Relaxed structures from a DFT study of WCl6 adsorbed on bare TiN(100)

They can include metastable forms and reference structures, such as a clean host or a free molecule. Learned potentials proposed many of the starting structures, and made any amorphous part.

A slab (Cl6N52Ti52W), relaxed in r2SCAN+rVV10 with the first 52 atoms held:
111
Lattice="10.77 0 0 0 10.77 0 0 0 27" pbc="T T F"
N 0 0 5
Ti 2.071 0.414 5
N 4.142 0.828 5
Ti 6.213 1.243 5
N 8.285 1.657 5
Ti 10.356 2.071 5
N 1.657 2.485 5
Ti 3.728 2.9 5
N 5.799 3.314 5
Ti 7.87 3.728 5
N 9.941 4.142 5
Ti 1.243 4.557 5
N 3.314 4.971 5
Ti 5.385 5.385 5
N 7.456 5.799 5
Ti 9.527 6.213 5
N 0.828 6.628 5
Ti 2.9 7.042 5
N 4.971 7.456 5
Ti 7.042 7.87 5
N 9.113 8.285 5
Ti 0.414 8.699 5
N 2.485 9.113 5
Ti 4.557 9.527 5
N 6.628 9.941 5
Ti 8.699 10.356 5
Ti 0 0 7.112
N 2.071 0.414 7.112
Ti 4.142 0.828 7.112
N 6.213 1.243 7.112
Ti 8.285 1.657 7.112
N 10.356 2.071 7.112
Ti 1.657 2.485 7.112
N 3.728 2.9 7.112
Ti 5.799 3.314 7.112
N 7.87 3.728 7.112
Ti 9.941 4.142 7.112
N 1.243 4.557 7.112
Ti 3.314 4.971 7.112
N 5.385 5.385 7.112
Ti 7.456 5.799 7.112
N 9.527 6.213 7.112
Ti 0.828 6.628 7.112
N 2.9 7.042 7.112
Ti 4.971 7.456 7.112
N 7.042 7.87 7.112
Ti 9.113 8.285 7.112
N 0.414 8.699 7.112
Ti 2.485 9.113 7.112
N 4.557 9.527 7.112
Ti 6.628 9.941 7.112
N 8.699 10.356 7.112
N 0.003 -0.001 9.243
Ti 2.09 0.418 9.229
Ti 6.215 1.231 9.218
Ti 10.346 2.067 9.232
N 1.658 2.484 9.246
Ti 3.733 2.889 9.232
N 5.8 3.316 9.247
Ti 7.874 3.711 9.23
N 9.94 4.142 9.247
Ti 1.243 4.557 9.233
N 3.315 4.971 9.247
Ti 5.382 5.402 9.23
N 7.455 5.797 9.247
Ti 9.522 6.223 9.232
N 0.827 6.629 9.246
Ti 2.909 7.046 9.232
Ti 7.04 7.882 9.218
Ti 0.396 8.695 9.229
N 2.483 9.114 9.243
Ti 4.569 9.529 9.209
Ti 8.686 10.354 9.209
N 4.145 0.829 9.254
N 8.284 1.655 9.254
N 4.971 7.458 9.254
N 9.11 8.284 9.254
N 6.628 9.941 9.252
Ti 1.669 2.479 11.243
Ti 5.802 3.312 11.241
Ti 9.934 4.13 11.243
Ti 3.321 4.983 11.243
Ti 7.453 5.801 11.241
Ti 0.816 6.634 11.243
Ti 2.484 9.115 11.235
Ti 0.001 10.768 11.235
Ti 4.165 0.808 11.349
N 6.213 1.247 11.277
Ti 8.275 1.629 11.348
Ti 4.981 7.484 11.349
N 7.042 7.866 11.277
Ti 9.091 8.305 11.349
N 4.551 9.527 11.253
Ti 6.628 9.941 11.337
N 8.704 10.357 11.253
N 2.07 0.41 11.365
N 10.363 2.067 11.369
N 3.731 2.905 11.369
N 7.868 3.729 11.368
N 1.243 4.556 11.376
N 5.388 5.384 11.368
N 9.524 6.208 11.369
N 2.892 7.046 11.369
N 0.415 8.703 11.365
Cl 4.597 0.438 13.806
Cl 8.015 1.114 13.809
Cl 5.239 7.998 13.808
Cl 8.659 8.675 13.805
W 6.628 9.941 14.565
Cl 6.32 0.669 16.291
Cl 6.936 8.439 16.288

A slab (Cl6N52Ti52W), relaxed in r2SCAN+rVV10 with the first 52 atoms held:
111
Lattice="10.77 0 0 0 10.77 0 0 0 27" pbc="T T F"
N 0 0 5
Ti 2.071 0.414 5
N 4.142 0.828 5
Ti 6.213 1.243 5
N 8.285 1.657 5
Ti 10.356 2.071 5
N 1.657 2.485 5
Ti 3.728 2.9 5
N 5.799 3.314 5
Ti 7.87 3.728 5
N 9.941 4.142 5
Ti 1.243 4.557 5
N 3.314 4.971 5
Ti 5.385 5.385 5
N 7.456 5.799 5
Ti 9.527 6.213 5
N 0.828 6.628 5
Ti 2.9 7.042 5
N 4.971 7.456 5
Ti 7.042 7.87 5
N 9.113 8.285 5
Ti 0.414 8.699 5
N 2.485 9.113 5
Ti 4.557 9.527 5
N 6.628 9.941 5
Ti 8.699 10.356 5
Ti 0 0 7.112
N 2.071 0.414 7.112
Ti 4.142 0.828 7.112
N 6.213 1.243 7.112
Ti 8.285 1.657 7.112
N 10.356 2.071 7.112
Ti 1.657 2.485 7.112
N 3.728 2.9 7.112
Ti 5.799 3.314 7.112
N 7.87 3.728 7.112
Ti 9.941 4.142 7.112
N 1.243 4.557 7.112
Ti 3.314 4.971 7.112
N 5.385 5.385 7.112
Ti 7.456 5.799 7.112
N 9.527 6.213 7.112
Ti 0.828 6.628 7.112
N 2.9 7.042 7.112
Ti 4.971 7.456 7.112
N 7.042 7.87 7.112
Ti 9.113 8.285 7.112
N 0.414 8.699 7.112
Ti 2.485 9.113 7.112
N 4.557 9.527 7.112
Ti 6.628 9.941 7.112
N 8.699 10.356 7.112
Ti 2.099 0.42 9.205
Ti 6.217 1.23 9.224
Ti 10.337 2.057 9.203
N 1.655 2.483 9.232
Ti 3.737 2.877 9.205
N 5.801 3.313 9.239
Ti 7.876 3.716 9.223
N 9.943 4.141 9.236
Ti 1.238 4.552 9.22
N 3.32 4.965 9.235
Ti 5.408 5.407 9.221
Ti 9.494 6.224 9.218
N 0.827 6.625 9.234
Ti 2.919 7.049 9.211
Ti 0.389 8.692 9.218
N 2.486 9.115 9.239
Ti 4.584 9.543 9.235
Ti 8.67 10.352 9.235
N 10.767 10.766 9.239
N 4.149 0.827 9.266
N 8.283 1.653 9.261
N 7.454 5.801 9.262
N 4.974 7.463 9.265
N 9.105 8.285 9.27
N 6.629 9.941 9.272
Ti 7.05 7.864 9.366
Ti 10.766 0.007 11.22
Ti 1.667 2.485 11.225
Ti 5.796 3.291 11.228
Ti 9.962 4.125 11.227
Ti 3.3 4.952 11.217
Ti 0.85 6.618 11.22
Ti 2.48 9.129 11.224
N 2.051 0.409 11.307
N 6.213 1.262 11.328
N 10.38 2.069 11.305
N 3.721 2.92 11.3
N 7.879 3.704 11.263
N 5.371 5.35 11.305
N 9.567 6.183 11.289
N 2.876 7.035 11.332
N 0.446 8.703 11.317
N 4.536 9.534 11.326
N 8.722 10.369 11.317
N 1.247 4.549 11.37
Ti 7.471 5.771 11.439
Ti 4.893 7.419 11.371
N 7.02 7.882 11.354
Ti 9.149 8.258 11.439
Ti 6.613 10.04 11.381
Ti 4.095 0.845 11.483
Ti 8.323 1.695 11.501
W 7.184 7.679 13.322
Cl 3.88 1.025 13.769
Cl 8.483 1.941 13.775
Cl 4.855 7.268 13.838
Cl 6.667 9.954 13.835
Cl 7.626 5.418 13.872
Cl 9.446 8.17 13.883

A slab (Cl6N52Ti52W, net moment 2 μB), relaxed in r2SCAN+rVV10 with the first 52 atoms held:
111
Lattice="10.77 0 0 0 10.77 0 0 0 27" pbc="T T F"
N 0 0 5
Ti 2.071 0.414 5
N 4.142 0.828 5
Ti 6.213 1.243 5
N 8.285 1.657 5
Ti 10.356 2.071 5
N 1.657 2.485 5
Ti 3.728 2.9 5
N 5.799 3.314 5
Ti 7.87 3.728 5
N 9.941 4.142 5
Ti 1.243 4.557 5
N 3.314 4.971 5
Ti 5.385 5.385 5
N 7.456 5.799 5
Ti 9.527 6.213 5
N 0.828 6.628 5
Ti 2.9 7.042 5
N 4.971 7.456 5
Ti 7.042 7.87 5
N 9.113 8.285 5
Ti 0.414 8.699 5
N 2.485 9.113 5
Ti 4.557 9.527 5
N 6.628 9.941 5
Ti 8.699 10.356 5
Ti 0 0 7.112
N 2.071 0.414 7.112
Ti 4.142 0.828 7.112
N 6.213 1.243 7.112
Ti 8.285 1.657 7.112
N 10.356 2.071 7.112
Ti 1.657 2.485 7.112
N 3.728 2.9 7.112
Ti 5.799 3.314 7.112
N 7.87 3.728 7.112
Ti 9.941 4.142 7.112
N 1.243 4.557 7.112
Ti 3.314 4.971 7.112
N 5.385 5.385 7.112
Ti 7.456 5.799 7.112
N 9.527 6.213 7.112
Ti 0.828 6.628 7.112
N 2.9 7.042 7.112
Ti 4.971 7.456 7.112
N 7.042 7.87 7.112
Ti 9.113 8.285 7.112
N 0.414 8.699 7.112
Ti 2.485 9.113 7.112
N 4.557 9.527 7.112
Ti 6.628 9.941 7.112
N 8.699 10.356 7.112
Ti 2.059 0.392 9.223
N 4.139 0.825 9.241
Ti 6.22 1.242 9.223
N 8.288 1.653 9.241
Ti 10.36 2.054 9.224
N 1.656 2.484 9.241
Ti 3.728 2.895 9.223
N 5.799 3.314 9.238
Ti 7.87 3.732 9.223
N 9.942 4.144 9.241
Ti 1.239 4.574 9.224
N 3.31 4.974 9.241
Ti 5.38 5.385 9.223
N 7.459 5.802 9.241
Ti 9.54 6.237 9.223
Ti 2.876 7.055 9.225
N 4.969 7.457 9.242
Ti 7.059 7.874 9.225
Ti 4.539 9.523 9.225
N 6.63 9.941 9.242
Ti 8.722 10.343 9.225
N 0.826 6.633 9.255
N 9.118 8.287 9.255
Ti 0.414 8.699 9.257
N 2.48 9.111 9.255
N 0.003 10.765 9.255
Ti 4.143 0.827 11.233
Ti 8.287 1.657 11.234
Ti 1.657 2.486 11.231
Ti 5.799 3.314 11.233
Ti 9.941 4.142 11.231
Ti 3.312 4.971 11.234
Ti 7.455 5.8 11.233
Ti 4.971 7.457 11.233
Ti 6.628 9.941 11.233
Ti 0.004 0.006 11.348
N 2.083 0.431 11.317
N 10.354 2.086 11.346
N 1.245 4.541 11.346
N 9.514 6.197 11.317
Ti 0.825 6.622 11.348
N 2.914 7.03 11.322
N 7.027 7.867 11.347
Ti 9.107 8.284 11.348
N 0.414 8.699 11.34
Ti 2.491 9.113 11.348
N 4.572 9.53 11.347
N 8.684 10.367 11.321
N 6.215 1.244 11.372
N 3.73 2.898 11.372
N 7.868 3.729 11.372
N 5.383 5.383 11.372
Cl 10.765 0.12 13.847
Cl 0.834 6.508 13.847
Cl 9 8.249 13.848
Cl 2.598 9.149 13.848
W 0.414 8.699 14.942
Cl 1.709 7.83 16.62
Cl 9.888 9.566 16.621

A slab (Cl6N52Ti52W, net moment 2 μB), relaxed in rev-vdW-DF2 with the first 52 atoms held:
111
Lattice="10.7851 0 0 0 10.7851 0 0 0 27.0378" pbc="T T F"
N 0 0 5.007
Ti 2.074 0.415 5.007
N 4.148 0.829 5.007
Ti 6.222 1.245 5.007
N 8.297 1.659 5.007
Ti 10.37 2.074 5.007
N 1.659 2.489 5.007
Ti 3.733 2.904 5.007
N 5.807 3.319 5.007
Ti 7.881 3.733 5.007
N 9.955 4.148 5.007
Ti 1.245 4.563 5.007
N 3.319 4.978 5.007
Ti 5.393 5.393 5.007
N 7.466 5.807 5.007
Ti 9.54 6.222 5.007
N 0.829 6.637 5.007
Ti 2.904 7.052 5.007
N 4.978 7.466 5.007
Ti 7.052 7.881 5.007
N 9.126 8.297 5.007
Ti 0.415 8.711 5.007
N 2.489 9.126 5.007
Ti 4.563 9.54 5.007
N 6.637 9.955 5.007
Ti 8.711 10.37 5.007
Ti 0 0 7.122
N 2.074 0.415 7.122
Ti 4.148 0.829 7.122
N 6.222 1.245 7.122
Ti 8.297 1.659 7.122
N 10.37 2.074 7.122
Ti 1.659 2.489 7.122
N 3.733 2.904 7.122
Ti 5.807 3.319 7.122
N 7.881 3.733 7.122
Ti 9.955 4.148 7.122
N 1.245 4.563 7.122
Ti 3.319 4.978 7.122
N 5.393 5.393 7.122
Ti 7.466 5.807 7.122
N 9.54 6.222 7.122
Ti 0.829 6.637 7.122
N 2.904 7.052 7.122
Ti 4.978 7.466 7.122
N 7.052 7.881 7.122
Ti 9.126 8.297 7.122
N 0.415 8.711 7.122
Ti 2.489 9.126 7.122
N 4.563 9.54 7.122
Ti 6.637 9.955 7.122
N 8.711 10.37 7.122
Ti 2.062 0.392 9.234
Ti 6.228 1.244 9.231
Ti 10.374 2.057 9.233
Ti 3.734 2.899 9.231
Ti 7.881 3.737 9.231
Ti 1.241 4.581 9.233
Ti 5.388 5.392 9.231
Ti 9.553 6.245 9.234
Ti 2.881 7.065 9.235
Ti 7.069 7.885 9.234
Ti 4.546 9.536 9.234
Ti 8.733 10.358 9.235
N 4.145 0.826 9.254
N 8.299 1.655 9.254
N 1.658 2.488 9.254
N 5.807 3.319 9.252
N 9.956 4.15 9.254
N 3.315 4.981 9.254
N 7.469 5.81 9.254
N 0.827 6.643 9.266
N 4.976 7.468 9.255
N 9.131 8.299 9.266
Ti 0.415 8.711 9.267
N 2.483 9.124 9.266
N 6.639 9.955 9.255
N 0.003 10.78 9.266
Ti 4.149 0.829 11.246
Ti 8.298 1.659 11.248
Ti 1.66 2.49 11.244
Ti 5.807 3.319 11.247
Ti 9.955 4.147 11.244
Ti 3.318 4.978 11.248
Ti 7.465 5.808 11.246
Ti 4.978 7.466 11.246
Ti 6.637 9.956 11.246
N 2.087 0.431 11.335
N 9.528 6.206 11.335
N 2.918 7.04 11.34
N 8.696 10.381 11.339
Ti 0.004 0.006 11.356
N 6.224 1.246 11.387
N 10.369 2.088 11.363
N 3.735 2.902 11.387
N 7.879 3.734 11.387
N 1.247 4.548 11.363
N 5.39 5.391 11.387
Ti 0.827 6.631 11.356
N 7.038 7.878 11.364
Ti 9.12 8.296 11.357
N 0.415 8.711 11.357
Ti 2.495 9.126 11.357
N 4.578 9.544 11.364
Cl 10.782 0.116 13.867
Cl 0.834 6.521 13.867
Cl 9.016 8.261 13.868
Cl 2.598 9.16 13.868
W 0.415 8.711 14.963
Cl 1.713 7.84 16.642
Cl 9.9 9.58 16.643

A slab (Cl6N52Ti52W, net moment 2 μB), relaxed in vdW-DF2 with the first 52 atoms held:
111
Lattice="11.0371 0 0 0 11.0371 0 0 0 27.6696" pbc="T T F"
N 0 0 5.124
Ti 2.122 0.424 5.124
N 4.245 0.849 5.124
Ti 6.367 1.274 5.124
N 8.491 1.698 5.124
Ti 10.613 2.122 5.124
N 1.698 2.547 5.124
Ti 3.821 2.972 5.124
N 5.943 3.396 5.124
Ti 8.065 3.821 5.124
N 10.188 4.245 5.124
Ti 1.274 4.67 5.124
N 3.396 5.094 5.124
Ti 5.519 5.519 5.124
N 7.641 5.943 5.124
Ti 9.763 6.367 5.124
N 0.849 6.792 5.124
Ti 2.972 7.217 5.124
N 5.094 7.641 5.124
Ti 7.217 8.065 5.124
N 9.339 8.491 5.124
Ti 0.424 8.915 5.124
N 2.547 9.339 5.124
Ti 4.67 9.763 5.124
N 6.792 10.188 5.124
Ti 8.915 10.613 5.124
Ti 0 0 7.288
N 2.122 0.424 7.288
Ti 4.245 0.849 7.288
N 6.367 1.274 7.288
Ti 8.491 1.698 7.288
N 10.613 2.122 7.288
Ti 1.698 2.547 7.288
N 3.821 2.972 7.288
Ti 5.943 3.396 7.288
N 8.065 3.821 7.288
Ti 10.188 4.245 7.288
N 1.274 4.67 7.288
Ti 3.396 5.094 7.288
N 5.519 5.519 7.288
Ti 7.641 5.943 7.288
N 9.763 6.367 7.288
Ti 0.849 6.792 7.288
N 2.972 7.217 7.288
Ti 5.094 7.641 7.288
N 7.217 8.065 7.288
Ti 9.339 8.491 7.288
N 0.424 8.915 7.288
Ti 2.547 9.339 7.288
N 4.67 9.763 7.288
Ti 6.792 10.188 7.288
N 8.915 10.613 7.288
Ti 6.375 1.273 9.447
Ti 3.821 2.965 9.447
Ti 8.065 3.826 9.447
Ti 5.511 5.518 9.447
Ti 2.105 0.392 9.459
N 4.242 0.845 9.479
N 8.494 1.694 9.479
Ti 10.618 2.099 9.453
N 1.697 2.546 9.479
N 5.943 3.396 9.477
N 10.188 4.247 9.479
Ti 1.269 4.694 9.453
N 3.392 5.097 9.479
N 7.644 5.946 9.479
Ti 9.782 6.4 9.459
N 0.845 6.799 9.493
Ti 2.939 7.235 9.46
N 5.092 7.642 9.48
Ti 7.239 8.071 9.453
N 9.345 8.493 9.493
Ti 0.424 8.915 9.505
N 2.541 9.336 9.493
Ti 4.646 9.758 9.453
N 6.795 10.187 9.48
Ti 8.947 10.594 9.46
N 0.003 11.031 9.493
Ti 4.246 0.851 11.513
Ti 8.489 1.698 11.514
Ti 1.7 2.553 11.51
Ti 5.943 3.396 11.514
Ti 10.185 4.24 11.51
Ti 3.398 5.095 11.514
Ti 7.64 5.94 11.513
Ti 5.099 7.639 11.512
Ti 6.788 10.19 11.512
Ti 0.005 0.013 11.649
N 2.137 0.444 11.589
N 6.368 1.276 11.639
N 10.61 2.139 11.615
N 3.823 2.971 11.639
N 8.063 3.82 11.639
N 1.277 4.652 11.615
N 5.517 5.516 11.639
N 9.749 6.348 11.589
Ti 0.845 6.779 11.649
N 2.988 7.204 11.594
N 7.2 8.061 11.616
Ti 9.327 8.489 11.648
N 0.424 8.915 11.615
Ti 2.559 9.339 11.648
N 4.687 9.768 11.616
N 8.897 10.625 11.593
Cl 11.032 0.137 14.215
Cl 0.855 6.656 14.215
Cl 9.214 8.449 14.215
Cl 2.672 9.38 14.215
W 0.424 8.915 15.37
Cl 1.756 8.021 17.07
Cl 10.128 9.807 17.071

A slab (Cl6N52Ti52W), relaxed in rev-vdW-DF2 with the first 52 atoms held:
111
Lattice="10.7851 0 0 0 10.7851 0 0 0 27.0378" pbc="T T F"
N 0 0 5.007
Ti 2.074 0.415 5.007
N 4.148 0.829 5.007
Ti 6.222 1.245 5.007
N 8.297 1.659 5.007
Ti 10.37 2.074 5.007
N 1.659 2.489 5.007
Ti 3.733 2.904 5.007
N 5.807 3.319 5.007
Ti 7.881 3.733 5.007
N 9.955 4.148 5.007
Ti 1.245 4.563 5.007
N 3.319 4.978 5.007
Ti 5.393 5.393 5.007
N 7.466 5.807 5.007
Ti 9.54 6.222 5.007
N 0.829 6.637 5.007
Ti 2.904 7.052 5.007
N 4.978 7.466 5.007
Ti 7.052 7.881 5.007
N 9.126 8.297 5.007
Ti 0.415 8.711 5.007
N 2.489 9.126 5.007
Ti 4.563 9.54 5.007
N 6.637 9.955 5.007
Ti 8.711 10.37 5.007
Ti 0 0 7.122
N 2.074 0.415 7.122
Ti 4.148 0.829 7.122
N 6.222 1.245 7.122
Ti 8.297 1.659 7.122
N 10.37 2.074 7.122
Ti 1.659 2.489 7.122
N 3.733 2.904 7.122
Ti 5.807 3.319 7.122
N 7.881 3.733 7.122
Ti 9.955 4.148 7.122
N 1.245 4.563 7.122
Ti 3.319 4.978 7.122
N 5.393 5.393 7.122
Ti 7.466 5.807 7.122
N 9.54 6.222 7.122
Ti 0.829 6.637 7.122
N 2.904 7.052 7.122
Ti 4.978 7.466 7.122
N 7.052 7.881 7.122
Ti 9.126 8.297 7.122
N 0.415 8.711 7.122
Ti 2.489 9.126 7.122
N 4.563 9.54 7.122
Ti 6.637 9.955 7.122
N 8.711 10.37 7.122
Ti 2.102 0.421 9.216
Ti 6.224 1.227 9.238
Ti 10.35 2.062 9.214
N 1.656 2.487 9.244
Ti 3.741 2.882 9.215
Ti 7.885 3.72 9.229
N 9.954 4.148 9.248
Ti 1.239 4.559 9.226
N 3.323 4.973 9.247
Ti 5.413 5.417 9.231
Ti 9.509 6.231 9.229
N 0.829 6.635 9.247
Ti 2.925 7.06 9.223
Ti 0.392 8.705 9.228
Ti 4.59 9.554 9.246
Ti 8.681 10.369 9.243
N 4.154 0.827 9.279
N 8.293 1.655 9.274
N 5.808 3.317 9.252
N 7.464 5.808 9.27
N 4.982 7.473 9.276
N 9.119 8.298 9.276
N 2.491 9.128 9.251
N 6.638 9.954 9.283
N 10.783 10.782 9.251
Ti 7.051 7.878 9.385
Ti 10.782 0.013 11.234
Ti 1.666 2.489 11.237
Ti 5.799 3.296 11.242
Ti 9.974 4.135 11.24
Ti 3.306 4.962 11.229
Ti 0.846 6.622 11.234
Ti 2.477 9.138 11.237
N 2.052 0.41 11.322
N 6.217 1.266 11.344
N 10.395 2.073 11.322
N 3.726 2.924 11.314
N 7.887 3.713 11.283
N 5.372 5.357 11.322
N 9.57 6.195 11.323
N 2.875 7.043 11.34
N 0.442 8.713 11.342
N 4.538 9.549 11.34
N 8.73 10.383 11.338
N 1.248 4.557 11.384
Ti 7.472 5.76 11.416
Ti 4.921 7.435 11.403
N 7.05 7.889 11.379
Ti 9.193 8.286 11.4
Ti 6.621 10.038 11.399
Ti 4.101 0.847 11.489
Ti 8.33 1.693 11.499
W 7.07 7.729 13.345
Cl 3.862 1.043 13.783
Cl 8.488 1.938 13.786
Cl 7.527 5.454 13.879
Cl 4.773 7.298 13.88
Cl 9.361 8.214 13.879
Cl 6.619 10.002 13.873

A slab (Cl6N52Ti52W), relaxed in vdW-DF2 with the first 52 atoms held:
111
Lattice="11.0371 0 0 0 11.0371 0 0 0 27.6696" pbc="T T F"
N 0 0 5.124
Ti 2.122 0.424 5.124
N 4.245 0.849 5.124
Ti 6.367 1.274 5.124
N 8.491 1.698 5.124
Ti 10.613 2.122 5.124
N 1.698 2.547 5.124
Ti 3.821 2.972 5.124
N 5.943 3.396 5.124
Ti 8.065 3.821 5.124
N 10.188 4.245 5.124
Ti 1.274 4.67 5.124
N 3.396 5.094 5.124
Ti 5.519 5.519 5.124
N 7.641 5.943 5.124
Ti 9.763 6.367 5.124
N 0.849 6.792 5.124
Ti 2.972 7.217 5.124
N 5.094 7.641 5.124
Ti 7.217 8.065 5.124
N 9.339 8.491 5.124
Ti 0.424 8.915 5.124
N 2.547 9.339 5.124
Ti 4.67 9.763 5.124
N 6.792 10.188 5.124
Ti 8.915 10.613 5.124
Ti 0 0 7.288
N 2.122 0.424 7.288
Ti 4.245 0.849 7.288
N 6.367 1.274 7.288
Ti 8.491 1.698 7.288
N 10.613 2.122 7.288
Ti 1.698 2.547 7.288
N 3.821 2.972 7.288
Ti 5.943 3.396 7.288
N 8.065 3.821 7.288
Ti 10.188 4.245 7.288
N 1.274 4.67 7.288
Ti 3.396 5.094 7.288
N 5.519 5.519 7.288
Ti 7.641 5.943 7.288
N 9.763 6.367 7.288
Ti 0.849 6.792 7.288
N 2.972 7.217 7.288
Ti 5.094 7.641 7.288
N 7.217 8.065 7.288
Ti 9.339 8.491 7.288
N 0.424 8.915 7.288
Ti 2.547 9.339 7.288
N 4.67 9.763 7.288
Ti 6.792 10.188 7.288
N 8.915 10.613 7.288
Ti 2.162 0.433 9.43
Ti 10.58 2.102 9.428
Ti 3.834 2.934 9.431
Ti 1.269 4.665 9.435
Ti 3.001 7.228 9.436
Ti 0.386 8.906 9.446
N 4.252 0.846 9.488
Ti 6.373 1.259 9.458
N 8.487 1.694 9.478
N 1.694 2.544 9.464
N 5.945 3.396 9.472
Ti 8.073 3.797 9.46
N 10.19 4.245 9.468
N 3.404 5.086 9.471
Ti 5.554 5.552 9.46
N 7.638 5.949 9.501
Ti 9.713 6.384 9.452
N 0.849 6.789 9.468
N 5.102 7.65 9.505
N 9.326 8.492 9.508
N 2.548 9.342 9.475
Ti 4.71 9.789 9.482
N 6.794 10.185 9.514
Ti 8.87 10.613 9.484
N 11.032 11.032 9.474
Ti 7.227 8.057 9.665
Ti 11.03 0.008 11.493
Ti 1.702 2.551 11.494
Ti 5.932 3.36 11.5
N 8.082 3.782 11.543
Ti 10.223 4.24 11.495
Ti 3.382 5.062 11.49
Ti 0.885 6.78 11.492
Ti 2.533 9.361 11.497
N 2.104 0.422 11.584
N 6.365 1.301 11.611
N 10.632 2.124 11.584
N 3.809 2.986 11.574
N 1.28 4.661 11.631
N 5.501 5.479 11.58
N 9.81 6.334 11.565
N 2.945 7.206 11.603
N 0.46 8.92 11.588
N 4.64 9.783 11.606
N 8.941 10.64 11.598
Ti 7.658 5.89 11.747
Ti 4.982 7.589 11.663
N 7.195 8.079 11.69
Ti 9.409 8.451 11.734
Ti 6.772 10.342 11.671
Ti 4.163 0.864 11.831
Ti 8.562 1.762 11.863
W 7.379 7.835 13.681
Cl 3.98 1.044 14.145
Cl 8.698 1.965 14.162
Cl 4.975 7.423 14.204
Cl 6.834 10.185 14.193
Cl 7.826 5.517 14.262
Cl 9.7 8.354 14.26
